Relaxed structures from a DFT study of Cl substituting for Ni at the (110) twin boundary in MnP-type NiSi

They can include metastable forms and reference structures, such as a clean host or a free molecule. Learned potentials proposed many of the starting structures, and made any amorphous part.

A slab (72 Ni and 72 Si atoms), relaxed in r2SCAN with the first 24 atoms held:
144
Lattice="5.5689 6.1081 0 -5.5689 6.1081 0 0 0 37.12" pbc="T T F"
Si -1.821 2.359 17.306
Si -1.821 8.467 17.306
Ni 0.339 1.717 17.931
Ni -2.386 4.613 17.909
Ni 3.183 4.613 17.909
Ni 0.339 7.825 17.931
Si 1.032 3.9 18.268
Si 1.032 10.008 18.268
Si -3.737 6.305 18.835
Si 1.832 6.305 18.835
Ni -0.304 5.476 19.248
Ni -3.089 8.527 19.225
Ni 2.48 8.527 19.225
Ni -0.304 11.584 19.248
Si -0.96 3.261 19.644
Si -0.96 9.369 19.644
Si -1.754 6.962 20.218
Si 3.815 6.962 20.218
Ni -2.452 4.786 20.535
Ni 3.117 4.786 20.535
Ni 0.395 1.574 20.56
Ni 0.395 7.682 20.56
Si -4.607 5.432 21.175
Si 0.962 5.431 21.175
Si -1.678 5.714 6.491
Si 3.891 5.714 6.491
Ni 0.268 0.664 6.888
Ni -2.466 3.626 6.942
Ni 3.103 3.626 6.943
Ni 0.268 6.772 6.888
Si 0.973 2.781 7.089
Si 0.973 8.89 7.088
Si -3.854 5.217 7.542
Si 1.715 5.217 7.542
Ni -3.096 7.354 8.02
Ni 2.473 7.354 8.02
Ni -0.347 4.447 8.071
Ni -0.346 10.555 8.071
Si -0.966 6.738 8.691
Si 4.603 6.738 8.691
Si -1.859 2.967 8.978
Si -1.859 9.075 8.978
Ni 0.361 2.299 9.463
Ni -2.452 5.242 9.475
Ni 3.118 5.242 9.475
Ni 0.362 8.407 9.463
Si 0.935 4.534 9.973
Si 0.935 10.642 9.973
Si -3.68 6.991 10.335
Si 1.889 6.991 10.335
Ni 2.45 3.128 10.918
Ni -0.331 6.239 10.872
Ni 5.238 6.24 10.872
Ni 2.45 9.236 10.918
Si -0.926 2.393 11.379
Si -0.925 8.501 11.378
Si -1.857 4.842 11.763
Si 3.712 4.843 11.763
Ni 0.348 4.103 12.25
Ni -2.437 7.093 12.316
Ni 3.132 7.093 12.316
Ni 0.348 10.211 12.251
Si -4.626 6.368 12.77
Si 0.942 6.369 12.77
Si 1.857 2.696 13.176
Si 1.857 8.804 13.176
Ni -0.328 1.973 13.664
Ni -3.115 4.957 13.698
Ni 2.454 4.957 13.697
Ni -0.328 8.081 13.664
Si -0.923 4.231 14.151
Si -0.923 10.339 14.151
Si -1.835 6.657 14.596
Si 3.734 6.656 14.596
Ni -5.215 5.936 15.037
Ni 0.354 5.936 15.037
Ni -2.43 2.81 15.075
Ni -2.43 8.919 15.075
Si 0.942 2.055 15.608
Si 0.942 8.164 15.608
Si -3.678 4.532 15.966
Si 1.892 4.532 15.965
Ni -0.319 3.791 16.38
Ni -0.319 9.899 16.379
Ni -3.121 6.759 16.513
Ni 2.448 6.758 16.513
Si -0.886 6.076 16.999
Si 4.683 6.076 16.999
Si 1.898 3.037 21.471
Si 1.894 9.145 21.468
Ni -0.342 3.726 21.956
Ni -0.342 9.833 21.957
Ni -3.109 6.867 22.104
Ni 2.462 6.863 22.116
Si -0.896 1.5 22.508
Si -0.897 7.606 22.508
Si -1.84 5.135 22.86
Si 3.73 5.131 22.859
Ni -2.437 2.91 23.433
Ni -5.222 5.884 23.407
Ni 0.355 5.888 23.404
Ni -2.433 9.019 23.443
Si 0.95 3.637 23.87
Si 0.956 9.74 23.865
Si -3.736 7.326 24.311
Si 1.856 7.32 24.347
Ni -0.344 1.95 24.761
Ni -3.112 5.063 24.79
Ni 2.46 5.069 24.787
Ni -0.327 8.053 24.755
Si -0.921 5.795 25.311
Si 4.651 5.816 25.331
Si -1.874 3.344 25.694
Si -1.822 9.485 25.708
Ni 0.337 4.084 26.141
Ni 0.358 10.218 26.125
Ni -2.433 7.208 26.16
Ni 3.141 7.198 26.258
Si 0.934 1.831 26.695
Si 0.907 7.941 26.721
Si -3.712 5.519 27.097
Si 1.853 5.491 27.057
Ni 2.45 3.291 27.597
Ni -0.306 6.174 27.612
Ni 2.417 9.37 27.61
Ni 5.283 6.213 27.653
Si -0.99 3.962 28.046
Si -0.876 10.112 28.137
Si -1.837 7.696 28.313
Si 3.804 7.685 28.522
Ni 0.387 2.353 28.854
Ni 3.172 5.497 28.881
Ni 0.246 8.326 28.945
Ni -2.467 5.421 28.979
Si 1.141 6.23 29.511
Si -4.612 6.258 29.677
Si 1.499 9.998 29.827
Si 1.914 3.842 29.949
Ni -0.294 4.637 30.093
Ni -3.027 7.719 30.146
Ni 2.35 7.978 30.123
Si -1.084 6.702 30.494
Si -1.461 2.92 30.799
Ni 0.637 2.502 31.237

A slab (1 Cl, 71 Ni and 72 Si atoms), relaxed in r2SCAN with the first 24 atoms held:
144
Lattice="5.5689 6.1081 0 -5.5689 6.1081 0 0 0 37.12" pbc="T T F"
Si -1.821 2.359 17.306
Si -1.821 8.467 17.306
Ni 0.339 1.717 17.931
Ni -2.386 4.613 17.909
Ni 3.183 4.613 17.909
Ni 0.339 7.825 17.931
Si 1.032 3.9 18.268
Si 1.032 10.008 18.268
Si -3.737 6.305 18.835
Si 1.832 6.305 18.835
Ni -0.304 5.476 19.248
Ni -3.089 8.527 19.225
Ni 2.48 8.527 19.225
Ni -0.304 11.584 19.248
Si -0.96 3.261 19.644
Si -0.96 9.369 19.644
Si -1.754 6.962 20.218
Si 3.815 6.962 20.218
Ni -2.452 4.786 20.535
Ni 3.117 4.786 20.535
Ni 0.395 1.574 20.56
Ni 0.395 7.682 20.56
Si -4.607 5.432 21.175
Si 0.962 5.431 21.175
Si -1.677 5.714 6.49
Si 3.891 5.714 6.491
Ni 0.267 0.665 6.889
Ni -2.466 3.627 6.943
Ni 3.103 3.627 6.943
Ni 0.267 6.774 6.889
Si 0.972 2.783 7.089
Si 0.972 8.891 7.089
Si -3.854 5.218 7.543
Si 1.715 5.218 7.543
Ni -3.097 7.355 8.021
Ni 2.472 7.355 8.021
Ni -0.347 4.448 8.071
Ni -0.347 10.556 8.071
Si -0.967 6.739 8.691
Si 4.603 6.739 8.692
Si -1.859 2.968 8.978
Si -1.859 9.076 8.978
Ni 0.361 2.3 9.464
Ni -2.452 5.243 9.476
Ni 3.117 5.243 9.476
Ni 0.361 8.408 9.463
Si 0.935 4.535 9.973
Si 0.935 10.643 9.973
Si -3.681 6.992 10.336
Si 1.888 6.992 10.336
Ni 2.45 3.129 10.918
Ni -0.332 6.24 10.873
Ni 5.237 6.24 10.873
Ni 2.45 9.237 10.918
Si -0.926 2.394 11.379
Si -0.926 8.502 11.379
Si -1.857 4.843 11.763
Si 3.712 4.843 11.763
Ni 0.348 4.104 12.251
Ni -2.438 7.094 12.316
Ni 3.131 7.094 12.316
Ni 0.348 10.212 12.251
Si -4.627 6.369 12.771
Si 0.942 6.369 12.77
Si 1.856 2.697 13.176
Si 1.856 8.805 13.176
Ni -0.329 1.973 13.664
Ni -3.115 4.958 13.698
Ni 2.454 4.957 13.698
Ni -0.329 8.082 13.664
Si -0.923 4.231 14.151
Si -0.923 10.34 14.151
Si -1.835 6.657 14.597
Si 3.734 6.657 14.597
Ni -5.215 5.936 15.038
Ni 0.354 5.935 15.036
Ni -2.43 2.81 15.074
Ni -2.43 8.918 15.074
Si 0.942 2.056 15.608
Si 0.942 8.163 15.608
Si -3.677 4.532 15.966
Si 1.892 4.532 15.966
Ni -0.319 3.791 16.38
Ni -0.319 9.898 16.379
Ni -3.121 6.759 16.514
Ni 2.447 6.759 16.513
Si -0.885 6.076 16.999
Si 4.683 6.076 17
Si 1.891 3.036 21.46
Si 1.906 9.138 21.471
Ni -0.339 9.827 21.949
Ni -0.345 3.721 21.95
Ni -3.103 6.858 22.11
Ni 2.466 6.86 22.124
Si -0.89 1.499 22.521
Si -0.888 7.6 22.505
Si 3.732 5.124 22.846
Si -1.832 5.128 22.863
Ni -2.427 2.901 23.448
Ni -5.217 5.886 23.409
Ni 0.356 5.887 23.408
Ni -2.439 9.009 23.41
Si 0.974 9.73 23.841
Si 0.942 3.617 23.854
Si -3.712 7.32 24.339
Si 1.854 7.327 24.376
Ni -0.34 1.936 24.796
Ni -3.106 5.069 24.786
Ni 2.438 5.074 24.761
Ni -0.325 8.054 24.752
Si -0.933 5.806 25.312
Si 4.591 5.82 25.281
Si -1.863 9.456 25.641
Si -1.886 3.347 25.744
Ni 0.378 10.226 26.046
Ni 0.341 4.081 26.097
Ni -2.418 7.212 26.224
Ni 3.103 7.219 26.303
Si 0.967 1.851 26.713
Si 0.877 7.961 26.765
Si 1.78 5.511 27.041
Si -3.69 5.478 27.099
Ni 5.257 6.261 27.422
Ni 2.461 3.263 27.575
Ni -0.371 6.21 27.615
Ni 2.447 9.335 27.698
Si -0.909 10.174 27.879
Si -0.856 3.888 28.06
Si -2.015 7.554 28.545
Si 3.918 7.641 28.717
Ni 3.18 5.496 28.789
Ni 0.534 2.18 29.003
Ni -2.394 5.324 28.998
Ni 0.049 8.442 28.968
Si 1.043 6.279 29.469
Si 1.921 3.836 29.848
Si 1.363 10.196 29.801
Ni -0.171 11.905 29.833
Ni -0.146 4.537 30.071
Ni 2.196 8.06 30.058
Si -3.763 6.736 30.213
Si -1.221 9.961 30.305
Si -1.926 3.452 30.594
Cl -3.108 7.016 32.168

A slab (1 Cl, 71 Ni and 72 Si atoms), relaxed in r2SCAN with the first 24 atoms held:
144
Lattice="5.5689 6.1081 0 -5.5689 6.1081 0 0 0 37.12" pbc="T T F"
Si -1.821 2.359 17.306
Si -1.821 8.467 17.306
Ni 0.339 1.717 17.931
Ni -2.386 4.613 17.909
Ni 3.183 4.613 17.909
Ni 0.339 7.825 17.931
Si 1.032 3.9 18.268
Si 1.032 10.008 18.268
Si -3.737 6.305 18.835
Si 1.832 6.305 18.835
Ni -0.304 5.476 19.248
Ni -3.089 8.527 19.225
Ni 2.48 8.527 19.225
Ni -0.304 11.584 19.248
Si -0.96 3.261 19.644
Si -0.96 9.369 19.644
Si -1.754 6.962 20.218
Si 3.815 6.962 20.218
Ni -2.452 4.786 20.535
Ni 3.117 4.786 20.535
Ni 0.395 1.574 20.56
Ni 0.395 7.682 20.56
Si -4.607 5.432 21.175
Si 0.962 5.431 21.175
Si -1.678 5.714 6.491
Si 3.891 5.714 6.491
Ni 0.267 0.665 6.888
Ni -2.466 3.626 6.943
Ni 3.103 3.626 6.943
Ni 0.268 6.773 6.888
Si 0.973 2.782 7.089
Si 0.972 8.89 7.089
Si -3.854 5.217 7.542
Si 1.715 5.217 7.543
Ni -3.097 7.355 8.02
Ni 2.472 7.354 8.02
Ni -0.347 4.447 8.071
Ni -0.347 10.555 8.071
Si -0.966 6.739 8.691
Si 4.603 6.739 8.692
Si -1.859 2.968 8.978
Si -1.859 9.076 8.978
Ni 0.361 2.299 9.463
Ni -2.452 5.243 9.476
Ni 3.117 5.243 9.476
Ni 0.361 8.408 9.464
Si 0.935 4.535 9.973
Si 0.935 10.643 9.973
Si -3.68 6.992 10.336
Si 1.889 6.992 10.336
Ni 2.45 3.128 10.918
Ni -0.332 6.24 10.872
Ni 5.237 6.24 10.873
Ni 2.45 9.237 10.918
Si -0.926 2.393 11.378
Si -0.926 8.501 11.379
Si -1.857 4.843 11.763
Si 3.712 4.843 11.763
Ni 0.348 4.103 12.25
Ni -2.438 7.094 12.316
Ni 3.131 7.094 12.316
Ni 0.348 10.211 12.251
Si -4.626 6.369 12.77
Si 0.942 6.369 12.77
Si 1.857 2.696 13.177
Si 1.857 8.804 13.176
Ni -0.329 1.973 13.664
Ni -3.115 4.957 13.698
Ni 2.454 4.957 13.698
Ni -0.329 8.082 13.665
Si -0.923 4.232 14.151
Si -0.923 10.34 14.151
Si -1.835 6.657 14.597
Si 3.734 6.657 14.596
Ni -5.215 5.936 15.037
Ni 0.354 5.936 15.037
Ni -2.43 2.81 15.074
Ni -2.43 8.918 15.075
Si 0.942 2.055 15.608
Si 0.942 8.164 15.608
Si -3.677 4.532 15.966
Si 1.892 4.532 15.966
Ni -0.319 3.79 16.38
Ni -0.319 9.899 16.379
Ni -3.122 6.759 16.515
Ni 2.448 6.759 16.513
Si -0.886 6.076 17
Si 4.683 6.076 17
Si 1.9 3.034 21.469
Si 1.897 9.143 21.465
Ni -0.338 3.72 21.961
Ni -0.345 9.834 21.954
Ni -3.103 6.857 22.115
Ni 2.464 6.861 22.114
Si -0.894 1.492 22.505
Si -0.889 7.603 22.504
Si -1.831 5.128 22.863
Si 3.725 5.127 22.869
Ni -2.436 2.901 23.431
Ni -5.222 5.881 23.408
Ni 0.357 5.879 23.406
Ni -2.436 9.01 23.434
Si 0.951 3.637 23.88
Si 0.958 9.727 23.852
Si -3.727 7.32 24.328
Si 1.857 7.312 24.348
Ni -0.345 1.946 24.752
Ni -3.11 5.065 24.783
Ni 2.459 5.064 24.807
Ni -0.33 8.029 24.75
Si -0.916 5.786 25.33
Si 4.644 5.817 25.334
Si -1.893 3.333 25.702
Si -1.844 9.446 25.677
Ni 0.375 10.199 26.082
Ni 0.339 4.063 26.159
Ni -2.433 7.194 26.216
Ni 3.129 7.2 26.259
Si 0.928 1.793 26.675
Si 0.894 7.894 26.711
Si -3.702 5.471 27.076
Si 1.865 5.465 27.116
Ni 2.449 3.214 27.586
Ni -0.32 6.164 27.641
Ni 2.386 9.318 27.649
Ni 5.255 6.218 27.656
Si -0.924 10.118 27.919
Si -1.021 3.948 28.005
Si -1.927 7.503 28.521
Si 3.741 7.609 28.611
Ni 0.331 2.32 28.8
Ni 0.194 8.401 28.892
Ni -2.507 5.343 29
Ni 3.2 5.346 28.971
Si 1.104 6.258 29.499
Si -4.584 6.18 29.582
Si 1.691 3.858 29.861
Si 1.424 9.983 29.874
Ni -0.305 4.68 29.986
Ni 2.262 7.948 30.199
Si -1.516 9.432 30.172
Ni -3.21 7.869 30.284
Si -1.812 3.328 30.602
Cl -4.712 6.923 31.737

A slab (72 Ni and 72 Si atoms), relaxed in r2SCAN with the first 24 atoms held:
144
Lattice="5.5689 6.1081 0 -5.5689 6.1081 0 0 0 37.12" pbc="T T F"
Si -1.821 2.359 17.306
Si -1.821 8.467 17.306
Ni 0.339 1.717 17.931
Ni -2.386 4.613 17.909
Ni 3.183 4.613 17.909
Ni 0.339 7.825 17.931
Si 1.032 3.9 18.268
Si 1.032 10.008 18.268
Si -3.737 6.305 18.835
Si 1.832 6.305 18.835
Ni -0.304 5.476 19.248
Ni -3.089 8.527 19.225
Ni 2.48 8.527 19.225
Ni -0.304 11.584 19.248
Si -0.96 3.261 19.644
Si -0.96 9.369 19.644
Si -1.754 6.962 20.218
Si 3.815 6.962 20.218
Ni -2.452 4.786 20.535
Ni 3.117 4.786 20.535
Ni 0.395 1.574 20.56
Ni 0.395 7.682 20.56
Si -4.607 5.432 21.175
Si 0.962 5.431 21.175
Si -1.678 5.715 6.491
Si 3.891 5.715 6.491
Ni 0.267 0.666 6.888
Ni -2.466 3.628 6.943
Ni 3.103 3.628 6.943
Ni 0.268 6.774 6.888
Si 0.972 2.783 7.089
Si 0.972 8.892 7.089
Si -3.854 5.219 7.543
Si 1.715 5.219 7.543
Ni -3.097 7.356 8.02
Ni 2.472 7.356 8.02
Ni -0.347 4.448 8.071
Ni -0.347 10.557 8.071
Si -0.966 6.74 8.692
Si 4.603 6.74 8.692
Si -1.859 2.969 8.978
Si -1.859 9.077 8.978
Ni 0.361 2.3 9.463
Ni -2.452 5.244 9.476
Ni 3.117 5.244 9.476
Ni 0.361 8.409 9.464
Si 0.935 4.536 9.973
Si 0.935 10.644 9.973
Si -3.68 6.993 10.336
Si 1.889 6.993 10.336
Ni 2.45 3.13 10.918
Ni -0.332 6.241 10.873
Ni 5.237 6.241 10.873
Ni 2.45 9.238 10.918
Si -0.926 2.394 11.378
Si -0.926 8.502 11.379
Si -1.857 4.844 11.763
Si 3.712 4.844 11.763
Ni 0.348 4.104 12.251
Ni -2.437 7.095 12.316
Ni 3.131 7.095 12.316
Ni 0.348 10.212 12.251
Si -4.626 6.37 12.77
Si 0.942 6.37 12.77
Si 1.856 2.697 13.177
Si 1.857 8.805 13.176
Ni -0.329 1.974 13.664
Ni -3.115 4.958 13.698
Ni 2.454 4.958 13.697
Ni -0.328 8.082 13.665
Si -0.923 4.232 14.151
Si -0.923 10.34 14.151
Si -1.835 6.657 14.597
Si 3.734 6.657 14.597
Ni -5.215 5.936 15.037
Ni 0.354 5.936 15.037
Ni -2.43 2.811 15.074
Ni -2.43 8.919 15.074
Si 0.942 2.056 15.608
Si 0.942 8.164 15.608
Si -3.677 4.532 15.966
Si 1.892 4.533 15.965
Ni -0.319 3.791 16.381
Ni -0.319 9.899 16.379
Ni -3.122 6.759 16.514
Ni 2.448 6.759 16.514
Si -0.886 6.076 17
Si 4.683 6.076 17
Si 1.898 3.035 21.473
Si 1.898 9.143 21.47
Ni -0.336 3.719 21.976
Ni -0.345 9.833 21.956
Ni -3.1 6.857 22.105
Ni 2.461 6.862 22.11
Si -0.899 1.492 22.5
Si -0.887 7.603 22.507
Si -1.83 5.13 22.874
Si 3.72 5.127 22.873
Ni -2.436 2.902 23.439
Ni -5.22 5.88 23.395
Ni 0.359 5.883 23.411
Ni -2.433 9.011 23.433
Si 0.948 3.644 23.904
Si 0.961 9.733 23.857
Si -3.713 7.31 24.305
Si 1.86 7.307 24.35
Ni -0.354 1.954 24.735
Ni -3.105 5.064 24.794
Ni 2.454 5.056 24.823
Ni -0.32 8.029 24.757
Si -0.901 5.768 25.346
Si 4.634 5.806 25.302
Si -1.905 3.336 25.73
Si -1.826 9.444 25.682
Ni 0.384 10.191 26.082
Ni 0.326 4.055 26.224
Ni -2.416 7.18 26.21
Ni 3.127 7.207 26.247
Si 0.978 1.774 26.584
Si 0.905 7.911 26.729
Si -3.738 5.493 27.138
Si 1.878 5.479 27.149
Ni 2.492 3.232 27.565
Ni 5.231 6.221 27.551
Ni -0.314 6.195 27.664
Ni 2.379 9.333 27.698
Si -0.9 10.126 27.944
Si -1.087 4.035 28.056
Si -1.927 7.513 28.522
Ni 0.376 2.451 28.574
Si 3.8 7.615 28.616
Ni 0.212 8.41 28.938
Ni 3.214 5.35 29.001
Ni -2.601 5.399 29.088
Si 1.139 6.291 29.543
Si -4.861 6.228 29.657
Si 1.617 3.864 29.886
Si 1.334 10.046 29.944
Ni -0.352 4.745 30.049
Ni -3.382 7.855 30.133
Ni 2.344 8.018 30.206
Si -1.608 9.379 30.178
Ni -0.59 1.946 30.582
Si -2.034 3.666 30.89
